Relaxed structures from a DFT study of CH3CCH3 adsorbed on Si/Ti-terminated C54-TiSi2(131) (axes a < b < c)

They can include metastable forms and reference structures, such as a clean host or a free molecule. Learned potentials proposed many of the starting structures, and made any amorphous part.

A slab (C3H6Si48Ti24), relaxed in rev-vdW-DF2 with the first 36 atoms held:
81
Lattice="11.2998 0 0 -0.3276 9.7828 0 0 0 25" pbc="T T F"
Ti 2.534 0.134 6.02
Si -0.004 1.211 6
Si 8.731 2.317 6.04
Ti 6.192 3.394 6.02
Si 3.653 4.472 6
Si 1.088 5.578 6.04
Ti 9.849 6.655 6.02
Si 7.311 7.733 6
Si 4.746 8.839 6.04
Si 6.667 0.95 6.575
Si 4.103 2.057 6.615
Ti 1.564 3.134 6.596
Si 10.325 4.211 6.575
Si 7.76 5.317 6.615
Ti 5.221 6.395 6.596
Si 2.682 7.472 6.575
Si 0.117 8.578 6.615
Ti 8.879 9.656 6.596
Si 4.083 0.167 8.302
Si 1.518 1.274 8.342
Ti 10.279 2.351 8.322
Si 7.74 3.428 8.302
Si 5.175 4.535 8.342
Ti 2.636 5.612 8.322
Si 0.098 6.689 8.302
Si 8.832 7.796 8.342
Ti 6.294 8.873 8.322
Si 8.189 1.013 8.918
Ti 5.651 2.09 8.898
Si 3.112 3.168 8.878
Si 0.547 4.274 8.918
Ti 9.308 5.351 8.898
Si 6.769 6.428 8.878
Si 4.204 7.535 8.918
Ti 1.666 8.612 8.898
Si 10.427 9.69 8.878
Si 0.507 2.386 10.616
Si 4.161 5.672 10.644
Si 7.834 8.903 10.607
Si 5.614 0.257 10.666
Ti 3.043 1.318 10.667
Si 9.255 3.519 10.675
Ti 6.7 4.595 10.675
Si 1.614 6.768 10.681
Ti 10.355 7.841 10.656
Ti 9.72 1.046 11.222
Si 7.227 2.164 11.173
Si 4.603 3.266 11.242
Ti 2.075 4.291 11.235
Si 10.871 5.406 11.185
Si 3.24 8.655 11.185
Si 0.928 0.005 11.255
Si 8.265 6.525 11.288
Ti 5.738 7.574 11.26
Si 0.626 7.804 12.844
Ti 7.194 0.305 12.856
Si 4.678 1.282 12.874
Ti 10.797 3.524 12.876
Si 8.337 4.54 12.913
Si 1.958 2.419 12.963
Si 5.71 5.711 12.953
Si 9.324 8.984 12.966
Ti 3.129 6.874 13.072
Ti 6.192 3.27 13.438
Si 3.658 4.208 13.388
Ti 2.223 9.699 13.442
Si -0.035 1.049 13.506
Si 8.738 2.142 13.54
Si 1.032 5.399 13.516
Ti 9.857 6.511 13.457
Si 7.351 7.594 13.517
Si 4.912 8.739 13.508
C 3.54 8.355 14.765
H 3.612 6.119 14.975
H 3.164 0.721 15.183
C 3.602 7.074 15.573
C 3.126 9.519 15.671
H 4.542 7.003 16.151
H 4.294 0.084 16.298
H 2.74 6.974 16.254
H 2.295 9.221 16.333

A slab (C3H6Si48Ti24), relaxed in rev-vdW-DF2 with the first 36 atoms held:
81
Lattice="11.2998 0 0 -0.3276 9.7828 0 0 0 25" pbc="T T F"
Ti 2.534 0.134 6.02
Si -0.004 1.211 6
Si 8.731 2.317 6.04
Ti 6.192 3.394 6.02
Si 3.653 4.472 6
Si 1.088 5.578 6.04
Ti 9.849 6.655 6.02
Si 7.311 7.733 6
Si 4.746 8.839 6.04
Si 6.667 0.95 6.575
Si 4.103 2.057 6.615
Ti 1.564 3.134 6.596
Si 10.325 4.211 6.575
Si 7.76 5.317 6.615
Ti 5.221 6.395 6.596
Si 2.682 7.472 6.575
Si 0.117 8.578 6.615
Ti 8.879 9.656 6.596
Si 4.083 0.167 8.302
Si 1.518 1.274 8.342
Ti 10.279 2.351 8.322
Si 7.74 3.428 8.302
Si 5.175 4.535 8.342
Ti 2.636 5.612 8.322
Si 0.098 6.689 8.302
Si 8.832 7.796 8.342
Ti 6.294 8.873 8.322
Si 8.189 1.013 8.918
Ti 5.651 2.09 8.898
Si 3.112 3.168 8.878
Si 0.547 4.274 8.918
Ti 9.308 5.351 8.898
Si 6.769 6.428 8.878
Si 4.204 7.535 8.918
Ti 1.666 8.612 8.898
Si 10.427 9.69 8.878
Si 0.515 2.379 10.614
Si 4.176 5.65 10.624
Ti 10.371 7.833 10.645
Si 7.841 8.923 10.618
Si 5.602 0.263 10.695
Ti 3.059 1.323 10.664
Si 9.249 3.523 10.681
Ti 6.702 4.592 10.678
Si 1.617 6.776 10.674
Si 7.221 2.15 11.184
Ti 2.085 4.304 11.201
Si 10.88 5.4 11.185
Ti 5.755 7.566 11.197
Si 3.259 8.66 11.182
Ti 9.738 1.051 11.277
Si 4.609 3.254 11.276
Si 8.272 6.524 11.257
Si 0.632 9.773 11.298
Ti 7.153 0.281 12.895
Si 1.934 2.453 12.901
Ti 10.787 3.542 12.885
Si 8.33 4.567 12.92
Ti 3.152 6.801 12.893
Si 0.7 7.779 12.864
Si 9.34 8.947 12.924
Si 4.69 1.28 12.951
Si 5.633 5.742 12.957
Ti 6.188 3.277 13.445
Si 8.668 2.182 13.517
Si 3.598 4.277 13.471
Ti 9.873 6.524 13.455
Si 7.271 7.574 13.468
Si 4.773 8.632 13.528
Ti 2.202 9.761 13.492
Si 1.111 5.349 13.55
Si 11.242 1.121 13.703
C 0.934 0.144 15.003
H 3.049 0.956 15.154
H 10.454 8.332 15.37
C 2.039 0.892 15.716
H 1.841 1.962 15.901
C -0.063 8.903 15.905
H 0.672 8.182 16.304
H 2.31 0.4 16.663
H 10.735 9.384 16.765

A slab (C3H6Si48Ti24), relaxed in rev-vdW-DF2 with the first 36 atoms held:
81
Lattice="11.2998 0 0 -0.3276 9.7828 0 0 0 25" pbc="T T F"
Ti 2.534 0.134 6.02
Si -0.004 1.211 6
Si 8.731 2.317 6.04
Ti 6.192 3.394 6.02
Si 3.653 4.472 6
Si 1.088 5.578 6.04
Ti 9.849 6.655 6.02
Si 7.311 7.733 6
Si 4.746 8.839 6.04
Si 6.667 0.95 6.575
Si 4.103 2.057 6.615
Ti 1.564 3.134 6.596
Si 10.325 4.211 6.575
Si 7.76 5.317 6.615
Ti 5.221 6.395 6.596
Si 2.682 7.472 6.575
Si 0.117 8.578 6.615
Ti 8.879 9.656 6.596
Si 4.083 0.167 8.302
Si 1.518 1.274 8.342
Ti 10.279 2.351 8.322
Si 7.74 3.428 8.302
Si 5.175 4.535 8.342
Ti 2.636 5.612 8.322
Si 0.098 6.689 8.302
Si 8.832 7.796 8.342
Ti 6.294 8.873 8.322
Si 8.189 1.013 8.918
Ti 5.651 2.09 8.898
Si 3.112 3.168 8.878
Si 0.547 4.274 8.918
Ti 9.308 5.351 8.898
Si 6.769 6.428 8.878
Si 4.204 7.535 8.918
Ti 1.666 8.612 8.898
Si 10.427 9.69 8.878
Si 0.519 2.389 10.624
Ti 6.713 4.572 10.645
Si 4.184 5.662 10.617
Si 7.83 8.901 10.614
Si 5.591 0.262 10.681
Ti 3.044 1.331 10.678
Si 9.26 3.514 10.674
Si 1.617 6.785 10.695
Ti 10.374 7.844 10.664
Ti 9.727 1.043 11.202
Si 7.223 2.138 11.185
Ti 2.098 4.304 11.197
Si 10.902 5.399 11.181
Si 3.236 8.672 11.184
Si 4.615 3.263 11.257
Si 8.274 6.512 11.297
Ti 5.753 7.573 11.277
Si 0.624 9.776 11.276
Ti 7.13 0.281 12.885
Si 4.673 1.306 12.92
Ti 10.795 3.539 12.893
Si 8.343 4.518 12.863
Si 5.681 5.684 12.922
Ti 3.168 6.802 12.895
Si 9.249 8.975 12.901
Si 1.976 2.481 12.957
Si 0.705 7.802 12.952
Ti 2.531 0.016 13.445
Si 11.241 1.015 13.471
Ti 6.216 3.263 13.456
Si 3.614 4.313 13.468
Si 1.116 5.371 13.528
Ti 9.845 6.498 13.49
Si 4.683 8.704 13.518
Si 8.753 2.088 13.551
Si 7.256 7.642 13.701
C 8.249 6.661 15
H 10.364 7.474 15.152
H 6.794 5.067 15.365
C 9.354 7.408 15.715
C 7.577 5.637 15.901
H 9.156 8.477 15.901
H 8.31 4.915 16.302
H 9.626 6.914 16.66
H 7.075 6.12 16.759

A slab (C3H6Si48Ti24), relaxed in rev-vdW-DF2 with the first 36 atoms held:
81
Lattice="11.2998 0 0 -0.3276 9.7828 0 0 0 25" pbc="T T F"
Ti 2.534 0.134 6.02
Si -0.004 1.211 6
Si 8.731 2.317 6.04
Ti 6.192 3.394 6.02
Si 3.653 4.472 6
Si 1.088 5.578 6.04
Ti 9.849 6.655 6.02
Si 7.311 7.733 6
Si 4.746 8.839 6.04
Si 6.667 0.95 6.575
Si 4.103 2.057 6.615
Ti 1.564 3.134 6.596
Si 10.325 4.211 6.575
Si 7.76 5.317 6.615
Ti 5.221 6.395 6.596
Si 2.682 7.472 6.575
Si 0.117 8.578 6.615
Ti 8.879 9.656 6.596
Si 4.083 0.167 8.302
Si 1.518 1.274 8.342
Ti 10.279 2.351 8.322
Si 7.74 3.428 8.302
Si 5.175 4.535 8.342
Ti 2.636 5.612 8.322
Si 0.098 6.689 8.302
Si 8.832 7.796 8.342
Ti 6.294 8.873 8.322
Si 8.189 1.013 8.918
Ti 5.651 2.09 8.898
Si 3.112 3.168 8.878
Si 0.547 4.274 8.918
Ti 9.308 5.351 8.898
Si 6.769 6.428 8.878
Si 4.204 7.535 8.918
Ti 1.666 8.612 8.898
Si 10.427 9.69 8.878
Si 0.504 2.389 10.629
Si 4.176 5.652 10.622
Si 7.837 8.922 10.611
Si 5.59 0.254 10.667
Ti 3.026 1.33 10.701
Si 9.246 3.532 10.684
Ti 6.706 4.587 10.703
Si 1.625 6.773 10.673
Ti 10.365 7.841 10.657
Si 7.199 2.139 11.161
Ti 2.091 4.299 11.205
Si 10.881 5.408 11.161
Ti 5.746 7.569 11.214
Si 3.242 8.667 11.182
Si 0.639 9.75 11.226
Ti 9.719 1.074 11.298
Si 4.591 3.269 11.294
Si 8.265 6.532 11.275
Ti 7.14 0.272 12.873
Si 4.683 1.281 12.905
Ti 10.807 3.568 12.887
Ti 3.16 6.812 12.886
Si 0.676 7.852 12.939
Si 9.318 8.936 12.895
Si 1.95 2.457 12.992
Si 8.342 4.533 12.953
Si 5.629 5.731 12.975
Ti 6.188 3.26 13.434
Si 1.113 5.425 13.435
Ti 9.876 6.527 13.429
Ti 2.247 9.769 13.435
Si 3.614 4.313 13.495
Si 7.275 7.56 13.479
Si 4.767 8.641 13.527
Si -0.002 1 13.573
Si 8.686 2.138 13.623
C 10.123 1.792 14.964
H 11.064 3.843 15.077
H 8.914 9.64 15.561
C 10.688 3.003 15.703
C 9.661 0.769 16.012
H 0.256 2.713 16.324
H 9.922 3.449 16.365
H 10.509 0.472 16.656
H 8.878 1.207 16.658
